Relaxed structures from a DFT study of AlMe3 adsorbed on bare Co(0001)

They can include metastable forms and reference structures, such as a clean host or a free molecule. Learned potentials proposed many of the starting structures, and made any amorphous part.

A slab (AlC3Co64H9, net moment 115.1 μB), relaxed in r2SCAN+rVV10 with the first 32 atoms held:
77
Lattice="9.8533 0 0 -4.9267 8.5332 0 0 0 27" pbc="T T F"
Co 0 1.422 5
Co 2.463 1.422 5
Co 4.927 1.422 5
Co 7.39 1.422 5
Co -1.232 3.555 5
Co 1.232 3.555 5
Co 3.695 3.555 5
Co 6.158 3.555 5
Co -2.463 5.689 5
Co 0 5.689 5
Co 2.463 5.689 5
Co 4.927 5.689 5
Co -3.695 7.822 5
Co -1.232 7.822 5
Co 1.232 7.822 5
Co 3.695 7.822 5
Co 1.232 0.711 7.001
Co 3.695 0.711 7.001
Co 6.158 0.711 7.001
Co 8.622 0.711 7.001
Co 0 2.844 7.001
Co 2.463 2.844 7.001
Co 4.927 2.844 7.001
Co 7.39 2.844 7.001
Co -1.232 4.978 7.001
Co 1.232 4.978 7.001
Co 3.695 4.978 7.001
Co 6.158 4.978 7.001
Co -2.463 7.111 7.001
Co 0 7.111 7.001
Co 2.463 7.111 7.001
Co 4.927 7.111 7.001
Co 6.115 3.578 9.05
Co -2.502 5.715 9.046
Co 2.419 5.702 9.043
Co 1.182 7.853 9.04
Co -0.03 1.447 9.062
Co 2.425 1.444 9.081
Co 4.885 1.438 9.082
Co 7.344 1.446 9.05
Co -1.272 3.577 9.056
Co 1.196 3.573 9.07
Co 3.65 3.577 9.068
Co -0.042 5.712 9.059
Co 4.883 5.729 9.088
Co -3.754 7.847 9.101
Co 3.674 7.832 9.069
Co -1.274 7.857 9.063
Co 2.402 7.123 10.947
Co 1.185 0.747 11.042
Co 6.144 0.714 10.999
Co 8.584 0.738 10.972
Co 7.361 2.845 10.983
Co -0.062 2.872 10.973
Co 2.429 2.878 11.044
Co 4.917 2.877 10.972
Co -1.259 4.999 10.979
Co 1.205 5.006 10.986
Co 3.643 5.005 10.984
Co 6.127 4.982 10.962
Co -2.478 7.107 10.953
Co -0.021 7.134 10.974
Co 3.672 0.728 11.052
Co 4.899 7.133 11.158
C 2.45 1.449 12.662
H 1.565 0.942 13.092
H 3.336 0.936 13.09
H 2.452 2.469 13.093
H 5.956 6.567 13.095
Al 3.383 7.782 13.08
C 5.101 6.924 13.687
H 6.303 0.291 14.313
H 4.757 6.052 14.255
H -4.342 7.659 14.391
C 2.331 8.387 14.613
H 7.812 0.611 15.178
H 2.125 7.556 15.295

A slab (AlC3Co64H9, net moment 115.2 μB), relaxed in r2SCAN+rVV10 with the first 32 atoms held:
77
Lattice="9.8533 0 0 -4.9267 8.5332 0 0 0 27" pbc="T T F"
Co 0 1.422 5
Co 2.463 1.422 5
Co 4.927 1.422 5
Co 7.39 1.422 5
Co -1.232 3.555 5
Co 1.232 3.555 5
Co 3.695 3.555 5
Co 6.158 3.555 5
Co -2.463 5.689 5
Co 0 5.689 5
Co 2.463 5.689 5
Co 4.927 5.689 5
Co -3.695 7.822 5
Co -1.232 7.822 5
Co 1.232 7.822 5
Co 3.695 7.822 5
Co 1.232 0.711 7.001
Co 3.695 0.711 7.001
Co 6.158 0.711 7.001
Co 8.622 0.711 7.001
Co 0 2.844 7.001
Co 2.463 2.844 7.001
Co 4.927 2.844 7.001
Co 7.39 2.844 7.001
Co -1.232 4.978 7.001
Co 1.232 4.978 7.001
Co 3.695 4.978 7.001
Co 6.158 4.978 7.001
Co -2.463 7.111 7.001
Co 0 7.111 7.001
Co 2.463 7.111 7.001
Co 4.927 7.111 7.001
Co 7.346 1.449 9.044
Co 6.113 3.574 9.042
Co -2.506 5.711 9.039
Co 2.418 5.708 9.045
Co -1.276 7.853 9.041
Co 2.416 1.447 9.083
Co -0.039 1.455 9.076
Co 4.878 1.454 9.058
Co -1.263 3.579 9.075
Co 1.188 3.578 9.081
Co 3.643 3.577 9.069
Co -0.051 5.712 9.054
Co 4.883 5.736 9.085
Co 1.186 7.849 9.053
Co 3.672 7.834 9.085
Co -3.763 7.851 9.102
Co 8.547 0.734 10.949
Co 3.688 0.706 10.974
Co 6.117 0.74 10.979
Co 2.419 2.865 11.047
Co 4.89 2.88 10.982
Co 7.35 2.878 10.977
Co -1.29 5.006 10.996
Co 1.188 5.042 10.962
Co 3.667 4.987 10.981
Co 6.132 4.977 10.966
Co -2.488 7.137 10.964
Co -0.054 7.134 10.981
Co 2.406 7.128 10.96
Co 1.216 0.748 11.056
Co -0.035 2.864 11.05
Co 4.878 7.14 11.185
C 1.184 2.197 12.669
H 1.19 1.183 13.11
H 0.298 2.713 13.095
H 2.069 2.716 13.092
Al -3.575 6.298 13.058
H 3.776 7.733 13.073
C 4.577 7.232 13.637
H 4.074 6.45 14.217
H 4.965 7.989 14.329
H -1.602 5.293 14.366
C -2.543 5.775 14.634
H 6.738 5.079 15.256
H -2.312 6.649 15.252

A slab (AlC3Co64H9, net moment 115.4 μB), relaxed in r2SCAN+rVV10 with the first 32 atoms held:
77
Lattice="9.8533 0 0 -4.9267 8.5332 0 0 0 27" pbc="T T F"
Co 0 1.422 5
Co 2.463 1.422 5
Co 4.927 1.422 5
Co 7.39 1.422 5
Co -1.232 3.555 5
Co 1.232 3.555 5
Co 3.695 3.555 5
Co 6.158 3.555 5
Co -2.463 5.689 5
Co 0 5.689 5
Co 2.463 5.689 5
Co 4.927 5.689 5
Co -3.695 7.822 5
Co -1.232 7.822 5
Co 1.232 7.822 5
Co 3.695 7.822 5
Co 1.232 0.711 7.001
Co 3.695 0.711 7.001
Co 6.158 0.711 7.001
Co 8.622 0.711 7.001
Co 0 2.844 7.001
Co 2.463 2.844 7.001
Co 4.927 2.844 7.001
Co 7.39 2.844 7.001
Co -1.232 4.978 7.001
Co 1.232 4.978 7.001
Co 3.695 4.978 7.001
Co 6.158 4.978 7.001
Co -2.463 7.111 7.001
Co 0 7.111 7.001
Co 2.463 7.111 7.001
Co 4.927 7.111 7.001
Co -0.036 1.444 9.047
Co 3.662 7.843 9.048
Co 4.885 1.443 9.074
Co 7.337 1.444 9.066
Co 2.44 1.456 9.074
Co -1.268 3.582 9.051
Co 1.193 3.582 9.082
Co 3.659 3.578 9.092
Co 6.112 3.579 9.059
Co -2.499 5.715 9.056
Co -0.027 5.708 9.061
Co 2.421 5.71 9.083
Co 4.877 5.702 9.065
Co -3.732 7.842 9.054
Co -1.274 7.852 9.071
Co 1.193 7.85 9.066
Co 1.221 0.739 10.99
Co 3.646 0.734 11.045
Co 6.136 0.721 11.05
Co 8.575 0.735 10.991
Co -0.065 2.813 10.993
Co 2.395 2.883 11.038
Co 4.928 2.856 11.026
Co 7.383 2.875 10.966
Co -1.27 5 10.969
Co 1.209 5 11.046
Co 6.114 5.003 10.971
Co -2.519 7.143 11.008
Co -0.036 7.102 10.958
Co 4.893 7.108 11.002
Co 2.453 7.176 10.981
Co 3.657 4.992 11.057
C 4.903 1.445 12.667
C 2.418 4.29 12.671
Al -0.023 0.046 12.927
H 4.011 0.945 13.093
H 5.779 0.93 13.106
H 4.919 2.47 13.085
H 2.398 3.27 13.103
H 1.528 4.809 13.083
H 3.298 4.8 13.111
C -0.025 0.07 14.875
H 0.857 0.587 15.262
H 8.943 0.584 15.26
H 4.905 7.588 15.28

A slab (AlC3Co64H9, net moment 115.3 μB), relaxed in r2SCAN+rVV10 with the first 32 atoms held:
77
Lattice="9.8533 0 0 -4.9267 8.5332 0 0 0 27" pbc="T T F"
Co 0 1.422 5
Co 2.463 1.422 5
Co 4.927 1.422 5
Co 7.39 1.422 5
Co -1.232 3.555 5
Co 1.232 3.555 5
Co 3.695 3.555 5
Co 6.158 3.555 5
Co -2.463 5.689 5
Co 0 5.689 5
Co 2.463 5.689 5
Co 4.927 5.689 5
Co -3.695 7.822 5
Co -1.232 7.822 5
Co 1.232 7.822 5
Co 3.695 7.822 5
Co 1.232 0.711 7.001
Co 3.695 0.711 7.001
Co 6.158 0.711 7.001
Co 8.622 0.711 7.001
Co 0 2.844 7.001
Co 2.463 2.844 7.001
Co 4.927 2.844 7.001
Co 7.39 2.844 7.001
Co -1.232 4.978 7.001
Co 1.232 4.978 7.001
Co 3.695 4.978 7.001
Co 6.158 4.978 7.001
Co -2.463 7.111 7.001
Co 0 7.111 7.001
Co 2.463 7.111 7.001
Co 4.927 7.111 7.001
Co -1.276 3.58 9.047
Co 1.191 3.578 9.049
Co 2.424 5.709 9.047
Co 4.883 5.705 9.041
Co -3.727 7.848 9.044
Co -0.057 1.437 9.087
Co 2.424 1.444 9.069
Co 4.886 1.447 9.084
Co 7.356 1.428 9.102
Co 3.659 3.582 9.081
Co 6.109 3.571 9.062
Co -2.505 5.715 9.059
Co -0.041 5.716 9.056
Co -1.272 7.856 9.072
Co 1.181 7.857 9.063
Co 3.653 7.867 9.071
Co 1.198 0.714 10.981
Co 3.646 0.727 11.046
Co -0.025 2.875 10.965
Co 2.404 2.881 10.97
Co 4.888 2.879 11.046
Co 7.367 2.89 10.956
Co -1.273 5.004 10.978
Co 1.211 5.014 10.98
Co 3.663 5.027 11.001
Co 6.114 5.007 10.975
Co -2.507 7.134 10.988
Co -0.028 7.104 10.977
Co 2.419 7.125 10.969
Co 4.912 7.114 10.953
Co 6.115 0.716 11.051
Co 8.584 0.729 11.143
C 4.875 1.46 12.665
H 3.984 0.958 13.092
H 5.751 0.951 13.108
H 8.566 1.876 13.136
H 4.873 2.487 13.083
Al 3.787 7.6 13.091
C 8.652 0.964 13.745
H 3.781 5.29 14.241
H -0.273 1.079 14.317
H 7.808 0.987 14.445
C 3.772 6.328 14.579
H 2.879 6.474 15.196
H 4.643 6.483 15.224

A slab (AlC3Co64H9, net moment 115.3 μB), relaxed in r2SCAN+rVV10 with the first 32 atoms held:
77
Lattice="9.8533 0 0 -4.9267 8.5332 0 0 0 27" pbc="T T F"
Co 0 1.422 5
Co 2.463 1.422 5
Co 4.927 1.422 5
Co 7.39 1.422 5
Co -1.232 3.555 5
Co 1.232 3.555 5
Co 3.695 3.555 5
Co 6.158 3.555 5
Co -2.463 5.689 5
Co 0 5.689 5
Co 2.463 5.689 5
Co 4.927 5.689 5
Co -3.695 7.822 5
Co -1.232 7.822 5
Co 1.232 7.822 5
Co 3.695 7.822 5
Co 1.232 0.711 7.001
Co 3.695 0.711 7.001
Co 6.158 0.711 7.001
Co 8.622 0.711 7.001
Co 0 2.844 7.001
Co 2.463 2.844 7.001
Co 4.927 2.844 7.001
Co 7.39 2.844 7.001
Co -1.232 4.978 7.001
Co 1.232 4.978 7.001
Co 3.695 4.978 7.001
Co 6.158 4.978 7.001
Co -2.463 7.111 7.001
Co 0 7.111 7.001
Co 2.463 7.111 7.001
Co 4.927 7.111 7.001
Co 4.879 1.449 9.047
Co -2.506 5.715 9.04
Co -0.036 5.71 9.041
Co 4.873 5.717 9.043
Co 3.653 7.846 9.045
Co -0.033 1.446 9.077
Co 2.419 1.446 9.084
Co 7.346 1.47 9.089
Co -1.279 3.557 9.102
Co 1.19 3.575 9.084
Co 3.646 3.572 9.07
Co 6.138 3.571 9.079
Co 2.424 5.707 9.057
Co -1.281 7.842 9.055
Co 1.189 7.845 9.053
Co -3.731 7.856 9.076
Co 3.695 0.705 10.963
Co 6.11 0.716 10.963
Co 8.567 0.701 10.952
Co 2.427 2.857 11.049
Co 4.889 2.88 10.978
Co -1.258 5.007 10.968
Co 1.187 5.036 10.974
Co 3.67 4.992 10.985
Co 6.106 5.021 10.961
Co -2.503 7.108 10.998
Co -0.043 7.116 10.98
Co 2.432 7.124 10.979
Co 4.9 7.125 10.979
Co 1.196 0.734 11.05
Co -0.009 2.873 11.058
Co 7.357 2.855 11.174
C 1.223 2.132 12.672
H 1.229 1.103 13.088
H 7.335 1.631 13.09
H 0.353 2.641 13.125
H 2.12 2.632 13.091
Al -2.553 4.49 13.065
C 7.29 2.564 13.671
H 6.363 2.501 14.252
H -2.35 6.721 14.332
H 8.14 2.521 14.363
C -2.546 5.685 14.614
H 6.333 5.653 15.113
H -1.793 5.381 15.347

A slab (AlC3Co64H9, net moment 115.1 μB), relaxed in r2SCAN+rVV10 with the first 32 atoms held:
77
Lattice="9.8533 0 0 -4.9267 8.5332 0 0 0 27" pbc="T T F"
Co 0 1.422 5
Co 2.463 1.422 5
Co 4.927 1.422 5
Co 7.39 1.422 5
Co -1.232 3.555 5
Co 1.232 3.555 5
Co 3.695 3.555 5
Co 6.158 3.555 5
Co -2.463 5.689 5
Co 0 5.689 5
Co 2.463 5.689 5
Co 4.927 5.689 5
Co -3.695 7.822 5
Co -1.232 7.822 5
Co 1.232 7.822 5
Co 3.695 7.822 5
Co 1.232 0.711 7.001
Co 3.695 0.711 7.001
Co 6.158 0.711 7.001
Co 8.622 0.711 7.001
Co 0 2.844 7.001
Co 2.463 2.844 7.001
Co 4.927 2.844 7.001
Co 7.39 2.844 7.001
Co -1.232 4.978 7.001
Co 1.232 4.978 7.001
Co 3.695 4.978 7.001
Co 6.158 4.978 7.001
Co -2.463 7.111 7.001
Co 0 7.111 7.001
Co 2.463 7.111 7.001
Co 4.927 7.111 7.001
Co 4.888 1.446 9.04
Co 6.12 3.584 9.05
Co -1.274 7.834 9.04
Co -0.043 1.444 9.052
Co 7.343 1.447 9.06
Co 2.419 1.465 9.071
Co -1.275 3.579 9.053
Co 1.202 3.583 9.1
Co 3.638 3.584 9.097
Co -2.511 5.714 9.06
Co -0.034 5.706 9.064
Co 2.424 5.716 9.083
Co 4.872 5.704 9.074
Co -3.738 7.846 9.056
Co 1.196 7.847 9.07
Co 3.647 7.843 9.062
Co 1.197 0.722 10.984
Co 3.67 0.713 10.957
Co 6.102 0.744 10.998
Co 8.581 0.738 10.97
Co -0.05 2.867 10.969
Co 4.9 2.868 10.973
Co 7.343 2.868 10.98
Co -1.27 4.998 10.976
Co 1.183 5.012 11.038
Co 6.116 4.987 10.983
Co -2.493 7.133 10.99
Co 4.914 7.143 10.966
Co -0.068 7.151 10.966
Co 2.424 7.153 11.033
Co 2.426 2.826 11.1
Co 3.671 4.994 11.079
C 2.406 5.78 12.661
Al 3.868 1.95 13.111
H 1.509 5.289 13.085
H 3.278 5.288 13.131
H 2.396 6.815 13.061
H 1.338 2.991 13.322
C 2.161 2.584 13.919
H 6.122 1.059 14.05
H 1.757 1.695 14.418
C 5.204 1.476 14.469
H 2.409 3.326 14.686
H 5.477 2.362 15.052
H 4.783 0.744 15.168

A slab (AlC3Co64H9, net moment 115.2 μB), relaxed in r2SCAN+rVV10 with the first 32 atoms held:
77
Lattice="9.8533 0 0 -4.9267 8.5332 0 0 0 27" pbc="T T F"
Co 0 1.422 5
Co 2.463 1.422 5
Co 4.927 1.422 5
Co 7.39 1.422 5
Co -1.232 3.555 5
Co 1.232 3.555 5
Co 3.695 3.555 5
Co 6.158 3.555 5
Co -2.463 5.689 5
Co 0 5.689 5
Co 2.463 5.689 5
Co 4.927 5.689 5
Co -3.695 7.822 5
Co -1.232 7.822 5
Co 1.232 7.822 5
Co 3.695 7.822 5
Co 1.232 0.711 7.001
Co 3.695 0.711 7.001
Co 6.158 0.711 7.001
Co 8.622 0.711 7.001
Co 0 2.844 7.001
Co 2.463 2.844 7.001
Co 4.927 2.844 7.001
Co 7.39 2.844 7.001
Co -1.232 4.978 7.001
Co 1.232 4.978 7.001
Co 3.695 4.978 7.001
Co 6.158 4.978 7.001
Co -2.463 7.111 7.001
Co 0 7.111 7.001
Co 2.463 7.111 7.001
Co 4.927 7.111 7.001
Co 7.345 1.448 9.044
Co 4.888 1.453 9.042
Co 1.192 3.586 9.045
Co -2.512 5.713 9.042
Co -1.273 7.847 9.039
Co -0.022 1.437 9.085
Co 2.4 1.437 9.084
Co -1.278 3.582 9.053
Co 3.65 3.59 9.069
Co 6.107 3.582 9.058
Co -0.046 5.722 9.054
Co 2.422 5.716 9.081
Co 4.881 5.718 9.083
Co 1.196 7.838 9.075
Co 3.647 7.839 9.076
Co -3.753 7.866 9.102
Co 8.564 0.765 10.949
Co 3.682 0.735 10.965
Co 6.109 0.73 10.977
Co -0.044 2.886 10.96
Co 2.441 2.864 10.981
Co 4.877 2.859 10.982
Co 7.345 2.866 10.979
Co -1.279 5.013 10.981
Co 1.154 4.984 10.962
Co 3.654 5.006 11.047
Co 6.159 4.987 10.974
Co -2.498 7.121 10.966
Co -0.054 7.148 10.996
Co 2.429 7.132 11.05
Co 4.887 7.106 11.056
Co 1.182 0.739 11.184
C 3.615 6.409 12.669
H 0.119 1.392 13.073
H 3.609 5.383 13.091
H 2.725 6.918 13.094
H 4.496 6.911 13.111
Al -2.312 8.489 13.06
C 0.956 0.958 13.641
H 1.377 1.79 14.216
H 0.497 0.245 14.338
H -0.446 7.286 14.358
C -1.325 7.873 14.631
H 3.938 0.193 15.23
H -1.96 7.254 15.272

A slab (AlC3Co64H9, net moment 115.4 μB), relaxed in r2SCAN+rVV10 with the first 32 atoms held:
77
Lattice="9.8533 0 0 -4.9267 8.5332 0 0 0 27" pbc="T T F"
Co 0 1.422 5
Co 2.463 1.422 5
Co 4.927 1.422 5
Co 7.39 1.422 5
Co -1.232 3.555 5
Co 1.232 3.555 5
Co 3.695 3.555 5
Co 6.158 3.555 5
Co -2.463 5.689 5
Co 0 5.689 5
Co 2.463 5.689 5
Co 4.927 5.689 5
Co -3.695 7.822 5
Co -1.232 7.822 5
Co 1.232 7.822 5
Co 3.695 7.822 5
Co 1.232 0.711 7.001
Co 3.695 0.711 7.001
Co 6.158 0.711 7.001
Co 8.622 0.711 7.001
Co 0 2.844 7.001
Co 2.463 2.844 7.001
Co 4.927 2.844 7.001
Co 7.39 2.844 7.001
Co -1.232 4.978 7.001
Co 1.232 4.978 7.001
Co 3.695 4.978 7.001
Co 6.158 4.978 7.001
Co -2.463 7.111 7.001
Co 0 7.111 7.001
Co 2.463 7.111 7.001
Co 4.927 7.111 7.001
Co -0.049 1.445 9.042
Co 2.421 1.449 9.039
Co 4.894 1.447 9.041
Co 6.114 3.579 9.044
Co -0.037 5.715 9.047
Co 7.346 1.44 9.058
Co -1.276 3.579 9.054
Co 1.196 3.576 9.054
Co 3.648 3.59 9.075
Co -2.504 5.737 9.089
Co 2.426 5.714 9.083
Co 4.877 5.712 9.078
Co -3.726 7.825 9.099
Co -1.291 7.837 9.082
Co 1.2 7.839 9.07
Co 3.656 7.841 9.084
Co 1.186 0.743 10.967
Co 6.11 0.725 10.983
Co 3.673 0.753 10.964
Co 8.593 0.77 10.975
Co -0.028 2.85 10.981
Co 2.433 2.841 10.999
Co 4.882 2.856 10.977
Co 7.35 2.858 10.98
Co -1.253 4.983 10.964
Co 1.162 4.972 10.963
Co 6.142 4.965 10.952
Co -0.031 7.145 10.98
Co 3.662 5.001 11.05
Co 2.433 7.124 11.052
Co 4.87 7.141 11.056
Co -2.5 7.12 11.174
C 3.624 6.399 12.673
Al 2.464 0.216 13.065
H 3.624 5.369 13.089
H -2.485 5.889 13.089
H 2.731 6.899 13.1
H 4.498 6.908 13.118
C -2.44 6.823 13.668
H -1.511 6.761 14.247
H 2.399 2.458 14.334
H -3.288 6.78 14.363
C 2.443 1.405 14.619
H 3.342 1.255 15.225
H 1.58 1.191 15.257

A slab (AlC3Co64H9, net moment 102.5 μB), relaxed in rev-vdW-DF2 with the first 32 atoms held:
77
Lattice="9.8918 0 0 -4.9459 8.5665 0 0 0 27.1053" pbc="T T F"
Co 0 1.428 5.019
Co 2.473 1.428 5.019
Co 4.946 1.428 5.019
Co 7.419 1.428 5.019
Co -1.237 3.569 5.019
Co 1.237 3.569 5.019
Co 3.709 3.569 5.019
Co 6.182 3.569 5.019
Co -2.473 5.711 5.019
Co 0 5.711 5.019
Co 2.473 5.711 5.019
Co 4.946 5.711 5.019
Co -3.709 7.853 5.019
Co -1.237 7.853 5.019
Co 1.237 7.853 5.019
Co 3.709 7.853 5.019
Co 1.237 0.714 7.028
Co 3.709 0.714 7.028
Co 6.182 0.714 7.028
Co 8.656 0.714 7.028
Co 0 2.855 7.028
Co 2.473 2.855 7.028
Co 4.946 2.855 7.028
Co 7.419 2.855 7.028
Co -1.237 4.997 7.028
Co 1.237 4.997 7.028
Co 3.709 4.997 7.028
Co 6.182 4.997 7.028
Co -2.473 7.139 7.028
Co 0 7.139 7.028
Co 2.473 7.139 7.028
Co 4.946 7.139 7.028
Co 0.006 1.427 9.049
Co 3.715 7.849 9.046
Co 2.487 1.431 9.061
Co 4.951 1.422 9.077
Co 7.416 1.422 9.059
Co -1.231 3.572 9.056
Co 1.243 3.572 9.081
Co 3.716 3.569 9.091
Co 6.183 3.567 9.063
Co -2.466 5.712 9.065
Co 0.007 5.706 9.067
Co 2.474 5.704 9.084
Co 4.944 5.701 9.055
Co -3.703 7.848 9.053
Co -1.234 7.855 9.074
Co 1.238 7.852 9.067
Co 1.259 0.722 10.989
Co 8.644 0.717 11
Co -0.025 2.814 11.008
Co 4.98 2.84 11.042
Co 2.447 2.87 11.037
Co 7.445 2.86 10.988
Co -1.244 4.995 11.001
Co 6.18 4.998 10.996
Co -2.49 7.147 11.024
Co 0 7.114 10.987
Co 4.947 7.114 10.995
Co 2.496 7.178 10.999
Co 3.708 0.715 11.056
Co 6.194 0.705 11.059
Co 1.235 5 11.056
Co 3.708 4.997 11.054
C 2.462 4.28 12.65
C 4.962 1.422 12.663
Al -4.927 8.559 12.922
H 4.064 0.918 13.096
H 5.846 0.9 13.102
H 4.982 2.457 13.085
H 2.44 3.256 13.094
H 1.567 4.811 13.067
H 3.353 4.797 13.084
C 0.036 0.009 14.883
H 0.319 1.003 15.263
H -4.188 7.84 15.273
H 3.988 8.327 15.286

A slab (AlC3Co64H9, net moment 104.9 μB), relaxed in vdW-DF2 with the first 32 atoms held:
77
Lattice="10.2031 0 0 -5.1016 8.8362 0 0 0 27.9585" pbc="T T F"
Co 0 1.472 5.178
Co 2.55 1.472 5.178
Co 5.102 1.472 5.178
Co 7.652 1.472 5.178
Co -1.276 3.681 5.178
Co 1.276 3.681 5.178
Co 3.826 3.681 5.178
Co 6.377 3.681 5.178
Co -2.55 5.891 5.178
Co 0 5.891 5.178
Co 2.55 5.891 5.178
Co 5.102 5.891 5.178
Co -3.826 8.1 5.178
Co -1.276 8.1 5.178
Co 1.276 8.1 5.178
Co 3.826 8.1 5.178
Co 1.276 0.736 7.249
Co 3.826 0.736 7.249
Co 6.377 0.736 7.249
Co 8.928 0.736 7.249
Co 0 2.945 7.249
Co 2.55 2.945 7.249
Co 5.102 2.945 7.249
Co 7.652 2.945 7.249
Co -1.276 5.155 7.249
Co 1.276 5.155 7.249
Co 3.826 5.155 7.249
Co 6.377 5.155 7.249
Co -2.55 7.363 7.249
Co 0 7.363 7.249
Co 2.55 7.363 7.249
Co 5.102 7.363 7.249
Co 0.008 1.467 9.34
Co -1.268 3.685 9.338
Co -2.542 5.891 9.35
Co 5.097 5.882 9.348
Co -3.821 8.095 9.347
Co 3.838 8.097 9.339
Co 2.567 1.478 9.359
Co 5.107 1.467 9.364
Co 7.649 1.464 9.351
Co 1.284 3.684 9.369
Co 3.837 3.679 9.387
Co 6.375 3.678 9.352
Co 0.012 5.884 9.358
Co 2.552 5.882 9.373
Co -1.272 8.105 9.364
Co 1.278 8.102 9.357
Co -0.03 2.899 11.341
Co 7.687 2.955 11.326
Co -1.281 5.151 11.343
Co 6.372 5.155 11.336
Co 0.002 7.327 11.327
Co 2.572 7.411 11.333
Co 1.304 0.744 11.357
Co 3.827 0.741 11.405
Co 6.382 0.73 11.412
Co 8.91 0.741 11.367
Co 5.145 2.919 11.388
Co 2.517 2.97 11.387
Co 1.282 5.154 11.41
Co 3.822 5.152 11.405
Co 5.104 7.337 11.367
Co -2.564 7.371 11.362
C 5.112 1.472 13.173
C 2.546 4.406 13.153
Al 0.007 0.012 13.302
H 4.222 0.973 13.581
H 5.986 0.955 13.593
H 5.126 2.494 13.577
H 2.535 3.39 13.572
H 1.666 4.925 13.562
H 3.432 4.914 13.562
C 0.02 0.031 15.278
H 9.333 0.533 15.669
H 0.9 0.56 15.656
H 5.141 7.849 15.677
